Relaxed structures: FeNi on amorphous Al2O3

The learned potential PET-MAD made the oxide and the electrode by melting and quenching. DFT then relaxed the atoms toward forces of 0.1 eV/Å.

A periodic stack of oxide and electrode (Al58Fe54Ni53O87), relaxed in r2SCAN:
252
Lattice="10.5 0 0 0 10.5 0 0 0 26.5667" pbc="T T T"
O 5.149 1.887 0.037
O 0.21 6.837 0.082
O 4.455 4.83 0.229
O 6.389 9.822 0.243
O 7.243 3.743 0.264
Al 6.41 8.123 0.298
O 1.005 1.047 0.508
Al 1.177 2.821 0.496
Al 5.592 3.538 0.555
O 8.066 7.628 0.764
Al 2.862 4.746 1.002
O 4.898 7.5 0.967
Al 6.218 0.781 1.075
O 10.166 3.293 1.075
O 0.914 9.037 1.184
Al 8.502 3.106 1.254
O 2.705 3.051 1.528
O 7.862 1.387 1.638
Al 0.809 7.318 1.841
O 2.128 6.05 1.888
Al 1.266 0.076 1.976
O 5.376 3.452 2.33
O 5.203 0.871 2.516
Al 3.85 2.209 2.638
O 6.657 6.271 2.575
O 9.791 6.519 2.587
Al 5.043 7.067 2.643
Al 8.18 7.335 2.6
O 2.799 0.497 2.666
Al 8.623 0.329 2.836
O 8.358 4.051 2.774
O 8.057 9.156 2.93
O 10.385 0.413 3.016
Al 6.659 4.514 3.001
Al 4.218 10.205 3.396
Al 9.809 4.95 3.473
O 4.15 5.798 3.464
O 4.851 8.559 3.637
Al 2.309 5.993 3.75
O 1.479 7.617 3.665
O 1.064 4.579 3.784
O 3.275 2.824 4.257
O 8.055 7.255 4.51
O 8.434 0.593 4.619
O 6.489 4.604 4.735
Al 10.422 0.438 4.848
Al 8.151 8.999 4.762
Al 1.663 3.301 4.927
O 4.182 0.374 4.989
O 0.234 2.213 5.103
O 9.183 4.912 5.142
Al 4.647 5.392 5.23
Al 0.873 8.367 5.175
O 9.82 9.199 5.195
O 1.486 10.088 5.294
O 2.891 5.706 5.483
Al 7.536 5.93 5.523
Al 5.212 8.435 5.489
Al 4.291 2.12 5.632
O 6.04 1.939 5.682
O 5.702 6.758 5.682
O 6.687 9.461 5.685
Al 7.426 0.944 6.095
Al 9.799 3.506 6.105
O 3.645 8.719 6.203
Al 2.946 10.392 6.221
O 8.244 2.634 6.332
Al 6.618 3.537 6.316
O 4.744 3.896 6.263
O 0.739 7.047 6.292
O 1.084 4.118 6.463
O 2.94 1.642 6.689
Al 1.817 5.769 6.919
O 7.386 5.052 7.09
Ni 7.115 9.386 7.679
Ni 10.32 7.274 7.96
Ni 3.494 8.779 8.1
Ni 9.034 2.339 8.196
Ni 4.523 4.109 8.175
Ni 2.702 2.508 8.37
Fe 9.062 5.142 8.393
Fe 9.289 10.243 8.409
Fe 0.58 3.617 8.481
Ni 6.976 1.026 8.621
Fe 6.694 5.749 8.865
Fe 4.093 6.386 8.851
Ni 1.078 9.411 8.89
Ni 1.914 7.1 9.027
Fe 8.3 7.77 9.044
Fe 5.8 8.019 9.155
Fe 4.957 2.048 9.316
Fe 2.763 0.362 9.417
Ni 5.079 10.197 9.45
Ni 2.59 4.661 9.528
Ni 0.569 1.518 9.61
Fe 7.022 3.176 9.77
Fe 0.454 5.515 10.125
Fe 7.42 9.692 10.138
Ni 10.434 7.853 10.219
Fe 8.56 1.327 10.326
Fe 9.343 3.554 10.316
Fe 5.098 4.681 10.327
Fe 3.507 8.52 10.302
Fe 8.797 6.156 10.728
Fe 10.042 10.1 10.729
Fe 3.162 2.475 10.769
Fe 6.623 6.91 11.123
Ni 1.085 3.471 11.154
Fe 6.107 0.872 11.338
Ni 4.371 6.645 11.341
Ni 2.061 6.73 11.386
Ni 1.589 9.086 11.497
Ni 3.774 0.048 11.604
Fe 7.24 4.657 11.685
Ni 5.663 8.997 11.659
Fe 1.548 1.022 11.798
Ni 5.317 2.966 11.81
Ni 3.274 4.527 11.921
Fe 8.456 8.444 11.885
Fe 7.751 2.517 12.244
Ni 10.063 2.036 12.398
Fe 9.585 4.604 12.443
Fe 10.374 7.1 12.444
Ni 8.32 0.218 12.505
Ni 3.477 8.329 12.742
Fe 5.351 5.147 12.943
Ni 1.237 5.194 12.928
Fe 0.034 9.853 13.105
Fe 7.839 6.54 13.316
Fe 2.218 2.972 13.396
Fe 4.266 1.686 13.461
Ni 5.496 7.375 13.475
Ni 3.325 6.186 13.583
Fe 2.459 10.158 13.625
Ni 4.861 9.848 13.841
Ni 7.157 9.041 13.939
Fe 6.287 3.251 14.02
Fe 6.681 0.88 14.124
Fe 1.521 7.691 14.124
Fe 0.858 1.276 14.423
Ni 0.103 3.577 14.406
Ni 8.256 4.542 14.37
Fe 9.345 8.195 14.435
Fe 8.681 2.256 14.524
Fe 10.224 5.99 14.717
Ni 4.052 3.901 14.811
Fe 9.033 10.488 14.877
Ni 1.903 5.036 15.176
Ni 6.131 5.466 15.184
Ni 3.348 8.691 15.491
Fe 3.218 0.861 15.562
Fe 0.9 9.69 15.586
Fe 5.788 7.886 15.685
Fe 3.92 6.179 15.819
Fe 5.337 2.127 16.003
Fe 1.888 2.913 16.061
Fe 8.188 6.378 16.141
Fe 5.54 10.236 16.059
Ni 7.262 3.572 16.298
Fe 10.108 1.677 16.432
Fe 7.859 8.962 16.407
Fe 9.65 4.216 16.469
Ni 1.773 6.941 16.54
Ni 7.623 1.011 16.586
Ni 10.139 7.861 16.618
Fe 5.015 4.367 17.177
Ni 1.582 0.795 17.393
Ni 9.807 10.051 17.378
Ni 2.566 4.733 17.523
Ni 6.178 6.484 17.497
Ni 3.681 10.142 17.52
Ni 3.622 2.195 17.574
Ni 3.921 7.706 17.635
Ni 1.657 8.93 17.69
Ni 10.32 5.904 17.87
Ni 8.709 2.645 18.016
Ni 0.665 3.125 18.007
Fe 6.106 8.889 17.98
Ni 6.252 2.63 18.182
Ni 7.973 5.001 18.151
Ni 8.375 7.57 18.237
O 4.15 7.231 19.551
O 2.558 4.536 19.678
O 5.894 9.677 19.733
O 9.383 2.671 19.861
Al 2.926 6.158 20.125
O 6.43 2.157 20.217
Al 7.86 3.372 20.216
Al 9.434 6.233 20.243
O 1.319 6.962 20.205
O 1.348 1.913 20.308
Al 4.559 8.72 20.345
Al 1.43 8.76 20.253
O 7.914 5.199 20.436
O 8.863 7.887 20.432
O 3.037 9.649 20.354
O 0.273 10.116 20.501
Al 6.746 0.424 20.567
Al 10.157 1.358 20.707
O 8.451 0.353 20.817
O 3.728 2.083 20.788
Al 2.347 3.274 20.806
Al 2.577 0.733 20.89
O 5.242 4.574 21.124
Al 9.295 9.356 21.19
Al 5.175 2.87 21.282
Al 6.758 5.061 21.774
O 10.133 5.903 21.903
O 3.026 6.256 21.943
O 4.964 8.282 21.977
O 7.609 3.425 22.122
O 1.296 8.454 22.128
O 5.983 0.315 22.154
Al 1.283 6.705 22.19
O 10.262 2.022 22.417
O 2.096 0.498 22.574
O 2.248 3.414 22.613
O 6.382 6.316 22.894
Al 4.445 6.75 22.919
O 9.603 9.584 22.931
O 5.122 2.805 23.126
Al 8.853 2.705 23.235
Al 5.39 9.405 23.314
Al 0.911 9.755 23.279
Al 1.399 1.915 23.445
Al 6.136 1.417 23.53
Al 9.83 5.58 23.639
Al 3.637 3.671 23.768
O 0.996 6.099 23.941
O 7.099 8.98 23.907
O 7.875 1.309 23.995
Al 7.199 7.218 24.126
O 9.419 4.021 24.165
O 4.193 5.345 24.177
O 4.293 8.146 24.236
Al 8.529 10.088 24.231
O 5.057 0.334 24.386
O 0.541 0.744 24.51
O 8.862 6.853 24.53
O 2.926 2.315 24.775
O 1.364 8.887 24.792
Al 2.994 8.602 25.377
Al 3.935 1.027 25.549
O 6.226 6.92 25.53
Al 1.393 6.044 25.63
O 9.412 9.478 25.684
Al 4.569 6.295 25.787
O 2.886 6.92 25.96
Al 0.687 10.154 25.955
Al 9.321 7.72 26.096
O 1.715 4.406 26.23
O 3.131 10.137 26.166

A periodic stack of oxide and electrode (Al58Fe54Ni53O87), relaxed in r2SCAN:
252
Lattice="10.5 0 0 0 10.5 0 0 0 26.9218" pbc="T T T"
O 8.046 10.085 0.066
O 4.985 2.958 0.336
O 5.951 7.761 0.364
O 5.225 0.074 0.464
O 10.36 1.071 0.572
Al 4.124 1.476 0.559
Al 9.656 5.574 0.576
Al 2.522 5.83 0.591
Al 9.925 9.885 0.648
O 9.062 3.797 0.757
Al 4.467 8.805 0.772
Al 6.565 3.489 0.999
O 1.296 9.484 1.02
Al 6.836 0.298 1.093
O 0.827 5.438 1.093
O 8.5 6.635 1.139
O 3.231 7.347 1.184
Al 1.629 0.886 1.405
Al 9.755 2.393 1.55
O 7.212 1.973 1.678
Al 6.9 6.761 1.659
O 6.135 5.064 1.776
O 0.96 2.693 2.024
O 3.297 1.423 2.076
O 2.985 4.873 2.126
O 9.456 9.39 2.201
Al 1.345 4.356 2.548
O 4.319 9.137 2.529
Al 4.611 4.987 2.803
O 6.851 10.257 2.793
Al 3.418 7.668 2.916
O 1.119 0.297 3.122
Al 0.536 9.101 3.112
O 9.34 1.937 3.186
O 7.167 7.603 3.2
O 4.698 6.597 3.461
Al 8.258 9.042 3.454
Al 7.683 1.365 3.583
Al 3.751 2.026 3.663
O 4.79 3.508 3.69
O 1.841 7.905 3.672
Al 0.63 1.86 3.844
O 0.177 4.522 3.792
Al 5.28 9.847 3.869
O 2.225 2.744 4.24
O 9.77 8.394 4.252
O 4.76 0.872 4.381
O 7.064 2.546 4.746
Al 6.183 7.101 4.671
O 8.229 10.476 4.68
O 2.563 5.566 5.146
O 5.525 8.653 5.059
O 6.111 5.399 5.288
Al 1.785 7.089 5.342
Al 5.577 3.641 5.355
O 0.236 1.338 5.459
Al 10.387 4.852 5.457
Al 2.528 3.903 5.611
Al 9.408 7.766 5.844
Al 9.411 0.274 5.906
O 0.159 6.535 5.893
O 7.791 7.13 5.89
O 8.778 4.474 6.018
Al 7.985 2.911 6.202
O 4.032 3.274 6.218
O 0.922 3.715 6.406
O 2.149 8.44 6.38
Al 7.344 5.529 6.671
O 9.935 9.276 6.651
O 6.584 3.628 6.941
O 8.935 1.655 6.972
Al 0.335 2.188 7.188
Al 1.102 9.425 7.403
O 1.106 0.674 7.723
Ni 3.731 2.775 8.112
Ni 2.765 7.751 8.138
Fe 6.324 10.203 8.238
Ni 5.157 6.856 8.344
Ni 5.574 4.332 8.483
Fe 3.414 5.325 8.788
Ni 8.149 1.067 8.88
Ni 9.659 5.036 8.899
Ni 7.797 3.489 8.96
Ni 1.518 3.88 9.06
Ni 7.317 5.901 9.113
Ni 4.509 9.087 9.059
Ni 0.228 8.207 9.238
Fe 5.954 2.103 9.3
Ni 1.327 6.217 9.285
Ni 10.326 0.123 9.369
Ni 8.277 9.103 9.436
Ni 1.88 1.471 9.451
Fe 4.098 0.779 9.57
Ni 10.017 2.673 9.794
Fe 2.144 9.455 10.003
Fe 6.263 7.856 10.168
Ni 9.047 6.918 10.334
Ni 3.568 7.312 10.258
Fe 3.942 3.357 10.377
Ni 5.274 5.57 10.403
Fe 6.564 10.422 10.557
Fe 8.305 4.39 10.945
Fe 7.811 2.041 11.016
Fe 0.116 5.088 10.994
Fe 1.6 3.066 11.236
Ni 9.888 9.157 11.166
Fe 2.669 5.39 11.324
Ni 1.148 7.36 11.361
Fe 4.383 9.508 11.426
Fe 0.313 0.801 11.536
Ni 2.923 1.053 11.711
Ni 5.225 1.632 11.652
Ni 6.083 3.813 11.867
Fe 7.186 6.248 11.873
Fe 7.703 8.622 12.036
Fe 9.912 2.895 12.26
Fe 1.755 9.527 12.336
Ni 8.274 0.363 12.544
Ni 9.586 7.121 12.601
Ni 3.262 7.672 12.551
Fe 4.875 5.93 12.66
Fe 3.643 3.486 12.903
Fe 1.081 4.683 13.144
Ni 9.016 4.958 13.137
Fe 5.997 0.133 13.243
Ni 5.601 8.171 13.237
Fe 1.501 2.012 13.406
Fe 9.922 9.321 13.442
Fe 7.892 2.743 13.467
Ni 3.744 9.855 13.69
Ni 1.19 7.493 13.777
Ni 5.572 2.413 13.987
Ni 2.972 5.734 13.951
Ni 9.844 1.122 14.105
Fe 6.346 4.665 14.116
Ni 7.519 6.709 14.155
Ni 7.653 9.083 14.447
Fe 3.495 1.443 14.593
Ni 10.304 3.373 14.648
Fe 1.416 9.886 14.735
Ni 3.317 7.963 14.908
Fe 7.568 0.875 15.056
Fe 2.353 3.632 15.15
Fe 9.674 7.407 15.065
Fe 5.249 6.699 15.283
Fe 8.746 4.878 15.42
Ni 0.76 5.614 15.367
Fe 5.451 9.254 15.561
Fe 1.067 1.548 15.732
Fe 9.607 9.926 15.834
Fe 7.113 3.049 15.882
Ni 4.672 3.733 15.998
Fe 5.363 1.177 16.143
Fe 1.359 7.879 16.227
Fe 3.08 5.695 16.252
Fe 7.746 7.574 16.448
Fe 3.179 10.024 16.403
Ni 9.313 1.847 16.511
Fe 6.743 5.364 16.521
Fe 0.552 3.846 16.913
Fe 7.426 9.912 17.042
Fe 2.973 1.887 17.076
Ni 9.654 5.982 17.286
Fe 3.689 7.789 17.316
Fe 0.977 10.381 17.387
Fe 9.886 8.402 17.536
Ni 8.549 3.81 17.7
Ni 5.902 7.848 17.74
Ni 4.812 5.736 17.838
Fe 7.259 1.661 17.896
Fe 1.537 6.062 17.884
Fe 5.039 10.019 18.057
Ni 6.067 3.761 18.155
Fe 3.269 3.961 18.184
Ni 0.72 2.011 18.291
Ni 9.267 0.156 18.446
Ni 4.855 1.852 18.392
Ni 1.895 8.606 18.465
Ni 7.18 6.036 18.675
Ni 7.955 8.435 18.795
Ni 2.852 0.387 18.904
O 9.059 5.534 19.175
Al 10.197 4.179 19.594
Al 10.178 6.921 19.632
O 0.816 8.261 20.038
O 0.833 5.52 20.135
O 0.639 2.65 20.177
O 3.197 3.976 20.171
Al 5.103 4.796 20.393
O 9.167 0.435 20.462
O 8.855 7.735 20.611
O 6.73 5.854 20.663
O 2.502 0.798 20.804
Al 2.378 2.56 20.92
O 8.92 3.596 20.931
Al 9.701 1.982 21.006
Al 2.267 5.307 21.21
Al 9.293 9.383 21.237
O 3.996 5.947 21.329
Al 1.605 8.534 21.527
Al 7.577 4.559 21.579
O 6.024 3.682 21.697
Al 7.391 7.261 21.656
O 3.276 9.041 21.768
Al 3.68 0.364 22.069
O 5.786 7.959 22.118
O 1.741 3.762 22.206
O 1.821 6.874 22.214
Al 4.087 7.482 22.189
O 5.463 0.399 22.263
O 3.781 2.29 22.277
O 0.291 9.472 22.271
O 7.952 9.059 22.371
O 10.041 1.893 22.721
Al 5.607 2.314 22.848
O 8.046 5.903 22.775
Al 6.348 9.506 22.855
O 7.175 1.891 23.549
Al 3.093 3.45 23.539
Al 0.342 3.286 23.592
O 10.496 5.024 23.666
O 3.473 0.24 23.942
Al 8.768 1.465 23.926
O 2.753 5.182 23.941
Al 1.26 6.271 23.856
O 10.393 7.499 23.967
O 3.733 7.669 23.95
Al 0.006 9.264 23.987
Al 9.109 6.269 24.194
O 4.721 3.243 24.327
O 1.774 2.486 24.368
O 9.079 10.266 24.428
O 5.853 9.093 24.613
Al 4.071 9.255 24.65
O 9.492 2.743 24.926
Al 2.199 0.912 25.004
O 7.909 7.555 25.015
O 1.335 9.858 24.953
O 5.416 5.983 25.103
Al 3.602 6.236 25.057
Al 6.243 7.458 25.491
Al 8.503 9.073 25.643
O 1.908 6.892 25.736
Al 5.133 4.169 25.789
O 9.251 5.429 25.768
Al 8.615 3.822 25.924
O 6.911 3.906 26.197
O 3.453 9.018 26.247
O 10.111 8.671 26.284
O 3.624 5.036 26.409
Al 1.598 8.636 26.355
O 2.59 1.185 26.676
